Relaxed crystal structures

EuCo2As2 (I4/mmm), relaxed in r2SCAN:
{"group": "I4/mmm", "cell": {"a": 4.024, "c": 10.386}, "sites": [["Eu", "2a", 0, 0, 0], ["Co", "4d", 0, 0.5, 0.25], ["As", "4e", 0, 0, 0.3603]]}

EuOs2As2 (I4/mmm), relaxed in r2SCAN:
{"group": "I4/mmm", "cell": {"a": 4.193, "c": 10.898}, "sites": [["Eu", "2a", 0, 0, 0], ["Os", "4d", 0, 0.5, 0.25], ["As", "4e", 0, 0, 0.3624]]}

LaRu2As2 (I4/mmm), no spin, relaxed in r2SCAN:
{"group": "I4/mmm", "cell": {"a": 4.175, "c": 10.942}, "sites": [["La", "2a", 0, 0, 0], ["Ru", "4d", 0, 0.5, 0.25], ["As", "4e", 0, 0, 0.362]]}
